Relaxed surfaces of Cu2Sb2BaK (P4mm)

Miller indices refer to the conventional cell with roughly a = 4.6 Å, c = 7.6 Å. A slab's termination, or an adsorbate's site, needn't be the most stable one. Unless it was free, the lattice is the bulk crystal's, which may come from another functional.

A (001) slab (2 Ba, 4 Cu, 2 K and 4 Sb atoms), relaxed in r2SCAN+rVV10 with the first 4 atoms held:
12
Lattice="4.6358 0 0 0 4.6358 0 0 0 28.2048" pbc="T T F"
Sb 0 0 11.697
Ba 2.318 2.318 12.76
K 0 0 15.445
Sb 2.318 2.318 16.509
K 0 0 7.791
Sb 2.318 2.318 8.999
Cu 2.318 0 10.294
Cu 0 2.318 10.294
Cu 2.318 0 17.848
Cu 0 2.318 17.848
Sb 0 0 19.272
Ba 2.318 2.318 20.234
